Relaxed point defects in Rb2Zn2O3 (C2/m)

Each is one defect in a periodic cell, named by the atoms that it adds and removes. Nearby atoms may have rearranged, and its site needn't be the most stable one. Unless it was free, the lattice is the bulk crystal's, which may come from another functional.

Li in place of one Zn atom (LiO24Rb16Zn15, charge +1), loosely relaxed in r2SCAN:
56
Lattice="3.9307 -6.8825 -5.9463 -3.9307 -6.8825 5.9463 -11.2646 0 0.0844" pbc="T T T"
Li -5.042 -6.558 -5.415
O 0.813 -6.88 -4.759
O -6.012 -7.78 -4.556
Rb -2.279 -6.79 -3.862
Rb -7.715 -5.447 -3.885
Rb -8.279 -8.729 -3.718
Rb 0.667 -5.118 -2.153
Rb -5.126 -10.232 -2.108
Rb -4.994 -6.854 -2.07
Rb -5.05 -3.425 -2.094
Rb 0.391 -8.595 -2.006
O -2.405 -12.034 -1.263
O -8.188 -10.24 -1.262
O -2.522 -8.616 -1.203
O -8.222 -6.823 -1.231
O -2.588 -5.176 -1.233
O -8.226 -3.377 -1.187
O -2.53 -1.764 -1.231
Zn -7.501 -5.126 -0.452
Zn -7.529 -1.627 -0.505
Zn -7.445 -11.903 -0.426
Zn -1.815 -10.294 -0.387
Zn -7.487 -8.535 -0.45
Zn -1.875 -6.861 -0.421
Zn -1.871 -3.527 -0.437
O -5.581 -12.007 -0.057
O -5.643 -8.572 0.015
O -0.027 -6.86 -0.011
O -5.672 -5.117 0.003
O -0.039 -3.397 -0.021
O -5.702 -1.684 0.024
O -11.234 -10.464 0.11
Zn -3.805 -11.94 0.496
Zn -9.374 -10.239 0.522
Zn -3.806 -8.584 0.469
Zn -9.437 -6.847 0.465
Zn -3.843 -5.195 0.456
Zn -9.471 -3.511 0.463
Zn -3.891 -1.807 0.487
O -3.156 -3.465 1.249
O -8.534 -11.828 1.303
O -3.066 -10.299 1.268
O -8.715 -8.517 1.27
O -3.114 -6.874 1.278
O -8.736 -5.14 1.285
O -8.714 -1.773 1.295
Rb -6.296 -6.855 2.043
Rb -6.205 -10.271 2.12
Rb -11.913 -8.662 2.144
Rb -6.297 -3.435 2.103
Rb -11.811 -5.188 2.152
Rb -9.129 -6.859 3.808
Rb -3.266 -5.123 3.811
Rb -3.302 -8.446 4.045
O -12.093 -6.786 4.742
Zn -6.232 -6.897 5.327

Li in place of one Zn atom (LiO24Rb16Zn15, atomic moments summing to 0.9 μB), relaxed in r2SCAN:
56
Lattice="3.9307 -6.8825 -5.9463 -3.9307 -6.8825 5.9463 -11.2646 0 0.0844" pbc="T T T"
Li -5.482 -6.885 -5.453
O 0.827 -6.878 -4.68
Rb -7.878 -8.593 -3.772
Rb -2.336 -6.884 -3.805
Rb -7.873 -5.167 -3.776
Rb 0.615 -8.61 -2.104
Rb -5.059 -6.881 -2.083
Rb 0.619 -5.146 -2.105
Rb -5.069 -10.329 -2.032
Rb -5.07 -3.422 -2.03
O -2.564 -12.043 -1.21
O -8.169 -10.317 -1.188
O -2.554 -8.602 -1.219
O -8.164 -6.877 -1.193
O -2.549 -5.152 -1.222
O -8.163 -3.437 -1.192
O -2.557 -1.709 -1.21
Zn -1.862 -10.321 -0.433
Zn -7.492 -8.609 -0.395
Zn -1.856 -6.879 -0.441
Zn -7.489 -5.149 -0.396
Zn -1.857 -3.437 -0.435
Zn -7.546 -12.101 -0.345
Zn -7.542 -1.66 -0.346
O -0.007 -10.347 -0.02
O -5.642 -8.592 0.048
O -0.004 -6.876 -0.035
O -5.639 -5.165 0.047
O -0.001 -3.407 -0.023
O -5.66 -12.038 0.06
O -5.655 -1.715 0.058
Zn -3.806 -12.044 0.481
Zn -9.408 -10.326 0.529
Zn -3.793 -8.594 0.476
Zn -9.422 -6.876 0.493
Zn -3.79 -5.158 0.475
Zn -9.404 -3.429 0.529
Zn -3.804 -1.712 0.482
O -8.734 -11.998 1.313
O -3.102 -10.322 1.258
O -8.747 -8.587 1.299
O -3.091 -6.878 1.26
O -8.74 -5.172 1.297
O -3.09 -3.436 1.257
O -8.723 -1.766 1.317
Rb -6.258 -10.317 2.137
Rb -6.261 -6.878 2.134
Rb -6.258 -3.435 2.134
Rb -11.839 -8.596 2.154
Rb -11.842 -5.158 2.153
Rb -3.258 -8.576 3.868
Rb -9.024 -6.876 3.906
Rb -3.261 -5.172 3.87
O -12.064 -6.877 4.695
Zn -5.79 -6.877 5.509
O -3.951 -6.879 5.932

Li in place of one Zn atom (LiO48Rb32Zn31, charge -1), relaxed in r2SCAN:
112
Lattice="-11.2646 6.8825 0.0844 -11.2646 -6.8825 0.0844 3.4032 6.8825 11.8083" pbc="T T T"
O -5.641 -1.713 0.045
O -5.641 1.714 0.044
O -16.906 -1.723 0.133
O -16.906 1.726 0.133
Zn -9.401 -3.455 0.537
Zn -3.786 -1.718 0.473
Zn -9.426 0 0.512
Zn -3.786 1.722 0.473
Zn -9.4 3.454 0.537
Zn -15.06 -1.717 0.557
Li -20.683 0.002 0.574
Zn -15.059 1.721 0.557
O -8.728 -1.698 1.318
O -3.115 0.002 1.275
O -8.727 1.698 1.318
O -8.698 5.108 1.341
O -14.354 -3.436 1.353
O -14.349 0.002 1.355
O -19.962 1.773 1.426
O -14.353 3.44 1.353
Rb -0.502 1.703 2.037
Rb -6.222 0.001 2.129
Rb -6.241 3.446 2.113
Rb -11.765 5.18 2.122
Rb -11.859 -1.72 2.166
Rb -17.525 0.001 2.2
Rb -11.858 1.72 2.167
Rb -17.505 3.438 2.199
Rb -3.287 1.723 3.833
Rb -8.986 6.883 3.843
Rb -8.958 -3.436 3.902
Rb -14.608 -1.719 3.937
Rb -8.962 0 3.909
Rb -14.607 1.719 3.937
Rb -8.957 3.437 3.903
Rb -14.551 5.16 3.917
O -6.477 -1.719 4.729
O -6.478 1.716 4.729
O -0.835 3.447 4.682
O -6.462 5.158 4.726
O -12.103 -0.001 4.768
O -17.726 1.722 4.81
O -12.1 3.434 4.767
O -12.102 6.882 4.761
Zn -5.767 -0.002 5.513
Zn -5.77 3.432 5.511
Zn -11.403 5.16 5.545
Zn -5.773 6.881 5.511
Zn -11.403 8.603 5.545
Zn -11.401 -1.719 5.562
Zn -11.402 1.717 5.562
Zn -17.035 3.448 5.596
O -3.918 0 5.93
O -3.921 3.442 5.936
O -9.558 -1.717 6.005
O -15.189 0 6.03
O -9.558 1.716 6.005
O -15.185 3.441 6.02
O -9.56 5.167 5.985
O -9.559 8.598 5.985
Zn -7.707 -1.722 6.436
Zn -7.707 1.721 6.436
Zn -2.075 3.441 6.375
Zn -7.713 5.168 6.409
Zn -7.713 8.597 6.41
Zn -13.341 0.001 6.463
Zn -13.34 3.444 6.459
Zn -13.34 6.883 6.457
O -7.005 -0.001 7.21
O -7.012 3.449 7.204
O -12.64 5.163 7.245
O -1.383 5.163 7.169
O -7.011 6.882 7.208
O -12.64 8.604 7.245
O -12.648 1.721 7.253
O -18.276 3.432 7.289
Rb -4.517 1.719 8.043
Rb -4.523 5.159 8.029
Rb -4.522 8.606 8.029
Rb -10.128 0 8.105
Rb -10.161 3.441 8.09
Rb -15.781 5.164 8.128
Rb -10.182 6.883 8.082
Rb -10.161 10.324 8.09
Rb -1.671 3.434 9.78
Rb -7.262 5.155 9.804
Rb -1.632 6.883 9.774
Rb -7.261 8.609 9.804
Rb -7.213 1.692 9.882
Rb -12.936 3.451 9.865
Rb -12.96 6.884 9.863
Rb -18.476 5.19 9.967
O -4.772 3.451 10.616
O 0.824 5.154 10.579
O -15.992 6.885 10.637
O -4.778 6.883 10.619
O -4.771 10.317 10.616
O -10.441 1.729 10.663
O -10.418 5.163 10.665
O -10.419 8.604 10.664
Zn -4.092 5.154 11.424
Zn 1.577 6.882 11.387
Zn -4.093 8.611 11.422
Zn -9.713 3.434 11.458
Zn -15.402 5.222 11.549
Zn -9.722 6.884 11.456
Zn -15.401 8.548 11.548
Zn -9.713 10.332 11.458
O -7.866 0 11.887
O -7.862 3.478 11.887
O -7.872 6.883 11.883
O -7.862 10.286 11.886
